Relaxed point defects in HgBe2Te3 (Pmn21)

Each is one defect in a periodic cell, named by the atoms that it adds and removes. Nearby atoms may have rearranged, and its site needn't be the most stable one. Unless it was free, the lattice is the bulk crystal's, which may come from another functional.

One interstitial H atom (Be32HHg16Te48, charge +1), loosely relaxed in r2SCAN+rVV10:
97
Lattice="-8.2863 0 5.9418 8.2863 0 5.9418 0 25.2354 0" pbc="T T T"
Be 0.014 9.68 0.045
Be 0.002 5.393 0.056
Te -2.021 1.355 1.783
Te 2.086 1.272 1.851
Te -2.032 17.681 1.882
Te 2.108 17.675 1.877
Hg -2.389 23.993 2.485
Hg 1.982 23.91 2.832
Be 2.065 3.398 3.023
Hg -2.061 7.506 2.969
Hg 2.084 7.502 2.967
Be -2.05 11.674 2.985
Be 2.094 11.674 2.984
Be -2.042 15.518 3.016
Be 2.101 15.518 3.015
Be 2.089 19.809 3.023
Be -2.086 3.422 3.061
Be -2.046 19.8 3.062
Te 4.134 3.6 4.339
Te 4.156 20 4.344
Te -4.144 3.599 4.367
Te 0.002 3.596 4.351
Te -4.121 11.578 4.409
Te 0.023 11.582 4.409
Te 4.166 11.578 4.409
Te -4.113 15.388 4.379
Te 0.031 15.396 4.38
Te 4.174 15.391 4.378
Te -4.113 20 4.376
Te 0.031 20.031 4.372
Te -4.136 7.528 4.849
Te 0.01 7.535 4.848
Te 4.155 7.527 4.847
Te 3.993 23.942 4.845
Te -4.038 23.959 4.822
H -1.6 24.007 4.778
Te 0.115 24.011 5.035
Hg -4.089 1.335 5.938
Hg 4.111 1.339 5.906
Hg -8.24 17.681 5.938
Hg -4.091 17.678 5.946
Hg 0.052 17.7 5.933
Hg 4.189 17.691 5.935
Be -4.138 5.403 6.013
Be 0.004 5.408 6.003
Be 4.142 5.397 6.001
Be -4.129 9.681 5.986
Be 0.014 9.686 5.986
Be 4.157 9.68 5.985
Be -8.258 13.519 5.956
Be -4.114 13.521 5.955
Be 0.028 13.524 5.955
Be 4.172 13.522 5.955
Be -8.252 21.8 5.963
Be -4.092 21.816 5.982
Be 4.137 21.79 5.971
Hg 0.041 1.508 6.132
Be 0.053 21.787 6.056
Te -6.218 5.188 7.328
Te -2.067 5.19 7.33
Te 2.079 5.192 7.328
Te 6.218 5.187 7.33
Te -2.057 9.806 7.35
Te 2.086 9.804 7.35
Te 6.229 9.806 7.35
Te -6.193 21.608 7.29
Te -2.045 21.625 7.339
Te 6.237 21.558 7.278
Te -6.199 9.805 7.351
Te -6.184 13.62 7.38
Te -2.042 13.618 7.38
Te 2.101 13.615 7.379
Te 6.244 13.621 7.381
Te 2.117 21.589 7.36
Te -2.024 17.669 7.818
Te 2.115 17.661 7.819
Te -2.091 1.229 7.871
Te 2.15 1.245 7.892
Hg -2.058 7.503 8.906
Hg 2.081 7.503 8.908
Be -2.049 11.672 8.926
Be 2.093 11.67 8.926
Be -2.085 3.391 8.961
Be 2.086 3.407 8.972
Be -2.04 15.514 8.955
Be 2.101 15.509 8.956
Be -2.05 19.798 8.967
Be 2.106 19.777 8.989
Hg 2.075 23.847 8.962
Hg -2.152 23.85 8.988
Te 0.001 3.607 10.266
Te 0.03 15.386 10.321
Te 0.023 19.993 10.294
Te 0.023 11.576 10.351
Te 0.008 7.527 10.791
Te -0.016 23.94 10.781
Hg 0.095 1.331 11.796

One interstitial H atom (Be32HHg16Te48, charge -1), loosely relaxed in r2SCAN+rVV10:
97
Lattice="-8.2863 0 5.9418 8.2863 0 5.9418 0 25.2354 0" pbc="T T T"
Be 0.002 13.574 0.018
Be 0.001 21.841 0.036
Be -0.004 5.402 0.051
Be -0.015 9.665 0.058
Te 1.987 9.807 1.491
Te 2.003 13.634 1.506
Te -2.061 1.259 1.873
Te 2.08 1.252 1.884
Te -2.056 17.712 1.86
Te 2.116 17.701 1.872
Be -2.07 3.391 3.007
Be 2.07 3.385 3.016
Hg 2.085 7.448 2.966
Hg -2.193 7.475 3.034
Be -2.053 11.685 2.95
Be -2.134 15.562 3.009
Be 2.057 15.559 3.032
Be 2.072 19.836 3.013
Be -2.075 19.85 3.005
Hg -2.065 23.902 2.98
Hg 2.075 23.89 2.983
Be 1.976 11.687 3.052
Te -4.143 3.559 4.326
Te 0.001 3.588 4.341
Te 4.145 3.588 4.339
Te -4.142 11.579 4.276
Te -4.143 20.049 4.339
Te -0.004 20.037 4.34
Te 4.143 20.044 4.349
Te 4.144 11.597 4.415
Te -4.145 15.364 4.381
Te -0.031 15.443 4.376
Te 4.14 15.425 4.393
Te -0.049 11.599 4.467
Te -0.005 7.528 4.833
Te 4.148 23.979 4.85
Te 4.147 7.535 4.859
Te -4.139 23.967 4.851
Te 0.001 23.975 4.852
Te -4.141 7.574 4.971
Hg -4.133 17.665 5.824
Hg -4.135 1.329 5.944
Be -4.144 5.384 5.929
Hg -8.249 17.736 5.943
Hg -0.022 17.737 5.942
Hg 4.151 17.736 5.937
Hg -8.27 1.344 5.952
Hg -0.004 1.344 5.953
Hg 4.15 1.346 5.956
Be 0.003 5.401 5.993
Be 4.143 5.389 5.997
Be 0.009 9.665 6
Be 4.142 9.704 5.996
Be 4.143 13.538 5.953
Be -0.004 13.574 5.96
Be -4.143 21.837 5.983
Be -0.002 21.841 5.978
Be 4.142 21.849 5.983
Be -4.147 10.486 6.445
Be -4.144 12.871 6.398
H -4.146 11.698 7.203
Te -6.208 5.169 7.305
Te -2.078 5.169 7.304
Te 2.072 5.2 7.326
Te 6.215 5.201 7.325
Te -6.215 21.646 7.308
Te -2.07 21.645 7.308
Te 2.07 21.658 7.305
Te 6.216 21.659 7.305
Te -1.994 9.803 7.43
Te 2.07 9.781 7.359
Te 6.213 9.78 7.362
Te -2.004 13.636 7.446
Te 2.068 13.648 7.367
Te 6.219 13.648 7.368
Te -2.072 1.252 7.827
Te 2.069 1.259 7.815
Te -2.107 17.7 7.814
Te 2.065 17.712 7.802
Hg -2.07 7.446 8.909
Be 2.051 11.685 8.893
Be 2.074 19.85 8.948
Hg -2.062 23.888 8.925
Hg 2.079 23.902 8.922
Be -2.07 3.385 8.957
Be 2.069 3.39 8.95
Hg 2.208 7.476 8.972
Be -1.977 11.685 8.989
Be -2.064 15.558 8.975
Be 2.13 15.562 8.951
Be -2.074 19.836 8.955
Te 0 3.588 10.283
Te 0.026 15.443 10.316
Te 0.004 20.037 10.283
Te 0.048 11.6 10.408
Te 0.015 7.528 10.774
Te 0.005 23.975 10.793

One interstitial H atom (Be32HHg16Te48, atomic moments summing to 0.6 μB), loosely relaxed in r2SCAN+rVV10:
97
Lattice="-8.2863 0 5.9418 8.2863 0 5.9418 0 25.2354 0" pbc="T T T"
Be 0.025 9.685 0.043
Be 0.035 21.8 0.039
Be 0.032 5.4 0.068
Te 2.076 1.294 1.883
Te -2.047 17.65 1.892
Te 2.089 17.654 1.872
Te -1.886 1.265 1.996
Hg 2.188 23.904 2.881
Be -2.023 3.437 3.027
Hg -2.039 7.506 2.975
Hg 2.108 7.493 2.966
Be -2.046 11.672 2.981
Be 2.095 11.669 2.981
Be -2.053 15.505 3.019
Be 2.092 15.511 3.013
Be -2.045 19.798 3.026
Be 2.065 19.786 3.021
Be 2.077 3.406 3.05
Te -4.11 3.601 4.334
Te 4.183 3.621 4.323
Te 4.147 19.978 4.312
Te 0.029 3.578 4.398
Te -4.118 11.585 4.409
Te 0.026 11.582 4.41
Te 4.169 11.585 4.408
Te -4.123 15.402 4.389
Te 0.023 15.397 4.383
Te 4.164 15.399 4.38
Te -4.117 20.026 4.351
Te 0.013 20.009 4.374
H -1.939 23.932 4.723
Te -0.124 23.899 4.7
Te -4.111 7.542 4.862
Te 0.037 7.532 4.855
Te 4.174 7.55 4.853
Te 4.06 24.001 4.95
Te -3.989 24.008 5.109
Hg 0.052 1.2 5.891
Be -8.265 13.529 5.95
Be 4.165 13.531 5.95
Hg -8.27 17.708 5.935
Hg -4.115 17.73 5.93
Hg 0.042 17.712 5.937
Hg 4.183 17.716 5.932
Be -4.114 5.396 5.993
Be 0.036 5.396 6.012
Be 4.177 5.41 5.989
Be -4.118 9.69 5.99
Be 0.026 9.683 5.986
Be 4.168 9.693 5.988
Be -4.122 13.53 5.953
Be 0.023 13.529 5.951
Be -4.105 21.785 6.043
Be 0.021 21.846 6.009
Be 4.178 21.753 5.955
Hg -4.057 1.487 6.093
Hg 4.302 1.548 6.131
Te -6.183 5.196 7.335
Te -2.04 5.199 7.326
Te 2.111 5.208 7.333
Te 6.246 5.223 7.33
Te 6.268 21.526 7.277
Te -6.203 21.584 7.318
Te 2.094 21.592 7.305
Te -6.19 9.8 7.353
Te -2.044 9.797 7.354
Te 2.097 9.803 7.354
Te 6.241 9.806 7.352
Te -6.193 13.612 7.38
Te -2.048 13.611 7.379
Te 2.096 13.615 7.381
Te 6.238 13.613 7.381
Te -2.035 21.62 7.364
Te 2.089 1.283 7.824
Te -2.041 17.656 7.815
Te 2.111 17.656 7.821
Te -1.965 1.243 7.876
Hg 5.04 23.969 8.114
Hg -2.038 7.489 8.911
Hg 2.113 7.498 8.911
Be -2.047 11.668 8.922
Be 2.096 11.672 8.923
Be -2.021 3.398 8.963
Be 2.087 3.403 8.969
Be -2.053 15.511 8.953
Be 2.095 15.512 8.958
Be -2.04 19.788 8.966
Be 2.094 19.799 8.954
Hg -2.177 23.867 9.018
Hg 2.232 23.887 8.958
Te 0.03 3.595 10.31
Te 0.019 15.396 10.319
Te 0.036 19.991 10.287
Te 0.025 11.582 10.35
Te 0.073 23.922 10.733
Te 0.037 7.535 10.794
Hg 0.032 1.272 11.821
